Relaxed crystal structures

BaPd2S4 (P21/m), relaxed in r2SCANh:
{"group": "P2_1/m", "cell": {"a": 6.736, "b": 6.809, "c": 7.264, "beta": 109.81}, "sites": [["Ba", "2e", 0.2868, 0.25, 0.496], ["Pd", "2a", 0, 0, 0], ["Pd", "2e", 0.5167, 0.25, 0.0103], ["S", "2e", 0.0264, 0.25, 0.7886], ["S", "2e", 0.798, 0.25, 0.512], ["S", "4f", 0.3669, 0.0052, 0.1437]]}

Rb2TeS4 (C2/m), relaxed in r2SCANh:
{"group": "C2/m", "cell": {"a": 10.96, "b": 8.225, "c": 5.003, "beta": 112.07}, "sites": [["Rb", "4i", 0.3231, 0, 0.6911], ["Te", "2a", 0, 0, 0], ["S", "8j", 0.0705, 0.2346, 0.7073]]}

Rb2TeS4 (P21/c), relaxed in r2SCANh:
{"group": "P2_1/n", "cell": {"a": 12.161, "b": 11.05, "c": 7.064, "beta": 96.43}, "sites": [["Rb", "4e", 0.3209, 0.7687, 0.2374], ["Rb", "4e", 0.6357, 0.9302, 0.2797], ["Te", "4e", 0.4978, 0.3953, 0.2649], ["S", "4e", 0.3458, 0.4717, 1.0769], ["S", "4e", 0.4274, 0.3408, 0.5442], ["S", "4e", 0.5142, 0.1858, 0.128], ["S", "4e", 0.389, 1.0783, 0.202]]}

BiGa2S4 (P4/nnc), relaxed in HSEsol:
{"group": "P4/nnc", "origin": 2, "cell": {"a": 7.477, "c": 12.001}, "sites": [["Bi", "4e", 0.25, 0.25, 0.1199], ["Ga", "4c", 0.25, 0.75, 0.75], ["Ga", "4d", 0.25, 0.75, 0], ["S", "16k", 0.0887, 0.5872, 0.6253]]}

BaB2S4 (Cc), relaxed in r2SCANh:
{"group": "Cc", "cell": {"a": 6.74, "b": 15.8, "c": 6.052, "beta": 110.18}, "sites": [["Ba", "4a", 0, 0.154, 0], ["B", "4a", 0.0711, 0.4811, 0.9006], ["B", "4a", 0.3121, 0.133, 0.5864], ["S", "4a", 0.1204, 0.2153, 0.537], ["S", "4a", 0.2477, 0.4878, 0.7136], ["S", "4a", 0.3172, 0.05, 0.7943], ["S", "4a", 0.4765, 0.1348, 0.4028]]}

HgGa2S4 (I-4), relaxed in r2SCANh:
{"group": "I-4", "cell": {"a": 5.579, "c": 10.255}, "sites": [["Hg", "2a", 0, 0, 0], ["Ga", "2b", 0, 0, 0.5], ["Ga", "2c", 0, 0.5, 0.25], ["S", "8g", 0.2318, 0.2264, 0.6359]]}
